Relaxed surfaces of GaF3 (R-3c)

Miller indices refer to the conventional cell with roughly a = 5.0 Å, c = 13.2 Å. A slab's termination, or an adsorbate's site, needn't be the most stable one. Unless it was free, the lattice is the bulk crystal's, which may come from another functional.

A (11-20) slab (30 F and 10 Ga atoms), relaxed in r2SCAN+rVV10:
40
Lattice="5.2531 0 0 0.6611 7.161 0 0 0 25.5651" pbc="T T F"
F 2.099 4.243 6.647
F 4.145 6.499 6.647
F 2.792 1.79 7.473
Ga 2.921 3.611 8.025
Ga 3.323 7.13 8.025
F 0.98 0.361 8.745
F 4.603 3.22 8.745
F 3.122 5.371 8.795
F 3.69 0.472 9.502
F 1.893 3.108 9.502
F 0.496 5.371 9.785
Ga 5.558 3.589 10.363
Ga 0.686 7.152 10.363
F 0.165 1.79 10.935
F 3.954 4.006 11.239
F 2.291 6.735 11.239
F 1.339 4.016 11.901
F 4.906 6.725 11.901
F 2.792 1.79 12.195
Ga 2.627 0 12.783
Ga 2.957 3.58 12.783
F 3.122 5.371 13.37
F 1.008 0.436 13.664
F 4.575 3.145 13.664
F 3.623 0.426 14.326
F 1.96 3.155 14.326
F 0.496 5.371 14.631
Ga 5.228 0.009 15.202
Ga 0.356 3.572 15.202
F 0.165 1.79 15.78
F 4.021 4.053 16.063
F 2.224 6.689 16.063
F 2.792 1.79 16.771
F 1.311 3.941 16.82
F 4.934 6.8 16.82
Ga 2.591 0.031 17.54
Ga 2.993 3.55 17.54
F 3.122 5.371 18.092
F 1.769 0.662 18.918
F 3.815 2.918 18.918

A (01-12) slab (18 F and 6 Ga atoms), relaxed in r2SCAN+rVV10:
24
Lattice="4.9114 0 0 0 5.2531 0 0 0 24.6814" pbc="T T F"
F 3.043 3.192 7.04
F 0.834 2.238 8.334
F 1.338 4.909 8.27
Ga 2.407 3.324 8.658
Ga 4.903 0.72 8.94
F 3.355 1.694 9.22
F 3.897 4.453 9.212
F 1.874 3.468 10.513
F 0.713 0.849 10.63
F 3.97 2.574 11.891
F 3.408 5.189 11.879
Ga 0 0.992 12.341
Ga 2.456 3.618 12.341
F 1.503 2.047 12.803
F 0.941 4.662 12.791
F 4.198 1.134 14.051
F 3.037 3.768 14.168
F 1.556 0.29 15.461
F 1.014 2.784 15.47
Ga 0.009 1.263 15.741
Ga 2.504 3.912 16.023
F 4.078 4.998 16.348
F 3.574 2.327 16.411
F 1.868 4.044 17.641

A (11-26) slab (42 F and 14 Ga atoms), relaxed in r2SCAN+rVV10:
56
Lattice="7.1914 0 0 -3.3543 7.8176 0 0 0 24.5676" pbc="T T F"
F 0.827 3.757 6.166
F 2.931 4.955 7.085
F -1.035 5.342 7.067
Ga 0.915 5.002 7.343
F -2.618 7.369 7.362
F 3.609 1.464 7.724
F 1.162 6.757 7.705
Ga 4.501 5.501 7.817
F 6.067 0.882 8.812
F 4.866 3.956 8.824
Ga 4.188 0.411 8.997
Ga 0.608 0.29 9.135
F 0.601 4.541 9.097
F 1.21 2.056 9.343
F 3.746 6.282 9.297
F -0.953 7.48 9.319
F 4.048 1.763 10.352
F 2.778 4.028 10.425
F 1.383 7.089 10.43
Ga 1.001 3.461 10.63
Ga 4.585 3.519 10.663
F -0.802 2.958 10.81
F 0.446 0.153 11.004
F -2.026 5.272 11.071
F 0.692 4.927 11.786
F 1.497 2.358 12.059
F -0.59 7.258 12.188
Ga -2.388 6.689 12.284
Ga 1.207 6.689 12.284
F 3.004 6.12 12.379
F 4.272 3.203 12.509
F 5.076 0.634 12.782
F 0.603 0.289 13.497
F -1.868 5.408 13.564
F -0.62 2.603 13.758
Ga 1.184 2.042 13.904
Ga 4.768 2.099 13.937
F 2.991 1.532 14.142
F 1.032 6.289 14.138
F 1.721 3.798 14.216
F 4.559 3.505 15.224
F 3.367 5.899 15.249
F -1.331 7.096 15.27
Ga -2.031 5.271 15.433
F 5.168 1.02 15.47
Ga 1.581 5.15 15.571
F 0.903 1.604 15.743
F -0.298 4.679 15.756
Ga 1.268 0.06 16.751
F 2.16 4.097 16.844
F 1.253 6.621 16.863
Ga 4.854 0.559 17.224
F -2.159 6.009 17.206
F 6.804 0.219 17.5
F 2.838 0.606 17.483
F 4.942 1.804 18.402

A (10-14) slab (24 F and 8 Ga atoms), relaxed in r2SCAN+rVV10:
32
Lattice="4.9114 0 0 0 7.1914 0 0 0 23.7058" pbc="T T F"
F 3.361 0.573 6.616
F 1.551 4.169 6.616
Ga 2.519 0.259 8.088
Ga 2.392 3.854 8.088
F 1.851 2.041 8.194
F 3.06 5.637 8.194
F 4.016 3.339 8.88
F 0.896 6.935 8.88
F 3.43 0.591 9.686
F 1.482 4.187 9.686
Ga 0.056 0.002 10.578
F 0.592 1.821 10.608
Ga 4.855 3.597 10.578
F 4.319 5.417 10.608
F 3.292 3.073 11.467
F 1.619 6.669 11.467
F 4.075 0.281 12.238
F 0.837 3.877 12.238
F 1.863 1.533 13.097
Ga 2.4 3.353 13.128
F 3.048 5.129 13.097
Ga 2.512 6.948 13.128
F 3.938 2.763 14.02
F 0.974 6.359 14.02
F 3.351 0.015 14.826
F 1.56 3.611 14.826
F 0.604 1.313 15.512
F 4.307 4.909 15.512
Ga 4.848 3.095 15.618
Ga 0.064 6.691 15.618
F 4.006 2.781 17.09
F 0.905 6.377 17.09

A (0001) slab (36 F and 12 Ga atoms), relaxed in r2SCAN+rVV10:
48
Lattice="4.9114 0 0 0 8.5068 0 0 0 27.2059" pbc="T T F"
F 0.05 2.82 6.637
F 2.672 5.957 6.922
F 1.746 0.132 7.259
Ga 2.365 7.212 8.075
Ga 0.066 2.822 8.329
F 3.362 3.102 9.147
F 3.497 8.333 9.145
F 0.987 4.155 9.181
F 0.658 1.429 9.319
F 0.911 7.15 9.308
F 3.108 5.799 9.397
Ga 0.011 8.424 10.334
Ga 2.507 4.364 10.351
F 1.909 2.861 11.35
F 1.552 0.162 11.402
F 3.996 1.206 11.385
F 4.04 4.418 11.45
F 1.544 5.51 11.49
F 4.291 7.098 11.506
Ga 2.471 1.416 12.471
Ga 0.007 5.678 12.56
F 0.924 1.612 13.528
F 3.043 0 13.603
F 3.386 2.664 13.557
F 0.644 4.253 13.603
F 3.386 5.843 13.648
F 0.924 6.895 13.678
Ga 0.007 2.829 14.646
Ga 2.471 7.091 14.735
F 4.291 1.409 15.7
F 1.544 2.997 15.716
F 4.04 4.088 15.756
F 3.996 7.3 15.821
F 1.552 8.345 15.804
F 1.909 5.646 15.856
Ga 0.011 0.083 16.872
Ga 2.507 4.142 16.855
F 3.108 2.708 17.809
F 0.911 1.356 17.897
F 0.658 7.078 17.887
F 0.987 4.351 18.024
F 3.497 0.174 18.061
F 3.362 5.405 18.059
Ga 0.066 5.684 18.877
Ga 2.365 1.295 19.131
F 1.746 8.375 19.947
F 2.672 2.55 20.284
F 0.05 5.687 20.569

A (01-12) slab (30 F and 10 Ga atoms), relaxed in r2SCAN+rVV10 with the first 14 atoms held:
40
Lattice="4.9114 0 0 0 5.2531 0 0 0 31.8424" pbc="T T F"
F 1.555 1.999 12.817
F 0.901 4.626 12.817
F 4.258 1.157 14.131
F 3.109 3.783 14.131
F 1.555 0.314 15.445
F 0.901 2.941 15.445
Ga 0 1.322 15.921
Ga 2.456 3.949 15.921
F 3.357 2.33 16.398
F 4.01 4.957 16.398
F 0.653 1.487 17.711
F 1.802 4.114 17.711
F 3.357 0.645 19.025
F 4.01 3.271 19.025
F 3.032 3.193 7.05
F 1.325 4.903 8.302
F 0.827 2.228 8.365
Ga 2.399 3.318 8.668
Ga 4.895 0.714 8.984
F 3.345 1.691 9.238
F 3.883 4.446 9.238
F 1.861 3.459 10.528
F 0.693 0.834 10.675
F 3.984 2.569 11.915
F 3.389 5.201 11.917
Ga 2.447 3.609 12.332
Ga 4.908 0.986 12.404
Ga 0.003 1.658 19.438
Ga 2.465 4.289 19.511
F 0.927 0.075 19.928
F 1.522 2.697 19.925
F 4.218 1.81 21.167
F 3.05 4.438 21.315
F 1.566 0.953 22.605
F 1.029 3.452 22.605
Ga 0.017 1.931 22.858
Ga 2.513 4.579 23.175
F 4.085 0.416 23.477
F 3.586 2.995 23.54
F 1.88 4.705 24.793

A (11-20) slab (48 F and 16 Ga atoms), relaxed in r2SCAN+rVV10 with the first 22 atoms held:
64
Lattice="5.2531 0 0 0.6611 7.161 0 0 0 32.9322" pbc="T T F"
F 3.122 5.371 13.436
F 1.008 0.476 13.684
F 4.576 3.104 13.684
F 3.634 0.476 14.337
F 1.949 3.104 14.337
F 0.496 5.371 14.585
Ga 0 0 15.238
Ga 0.331 3.58 15.238
F 0.165 1.79 15.892
F 3.965 4.057 16.139
F 2.28 6.685 16.139
F 1.338 4.057 16.793
F 4.906 6.685 16.793
F 2.792 1.79 17.041
Ga 2.627 0 17.694
Ga 2.957 3.58 17.694
F 3.122 5.371 18.347
F 1.008 0.476 18.595
F 4.576 3.104 18.595
F 3.634 0.476 19.249
F 1.949 3.104 19.249
F 0.496 5.371 19.496
F 2.098 4.242 6.68
F 4.147 6.5 6.68
F 2.792 1.79 7.508
Ga 2.918 3.612 8.06
Ga 3.327 7.13 8.06
F 0.986 0.362 8.786
F 4.598 3.218 8.786
F 3.122 5.371 8.827
F 3.693 0.47 9.536
F 1.89 3.11 9.536
F 0.496 5.371 9.816
Ga 5.555 3.591 10.399
Ga 0.689 7.151 10.399
F 0.165 1.79 10.971
F 3.956 4.018 11.283
F 2.289 6.723 11.283
F 1.339 4.025 11.934
F 4.906 6.717 11.934
F 2.792 1.79 12.199
Ga 2.633 0.003 12.816
Ga 2.951 3.577 12.816
Ga 0.006 0.003 20.116
Ga 5.577 3.577 20.116
F 0.165 1.79 20.733
F 3.965 4.025 20.998
F 2.279 6.717 20.998
F 1.33 4.018 21.65
F 4.915 6.723 21.65
F 2.792 1.79 21.961
Ga 2.929 3.591 22.533
Ga 3.316 7.151 22.533
F 3.122 5.371 23.116
F 1.067 0.47 23.396
F 4.517 3.11 23.396
F 3.612 0.362 24.146
F 1.971 3.218 24.146
F 0.496 5.371 24.105
Ga 5.545 3.612 24.872
Ga 0.7 7.13 24.872
F 0.165 1.79 25.424
F 4.724 4.242 26.252
F 1.521 6.5 26.252
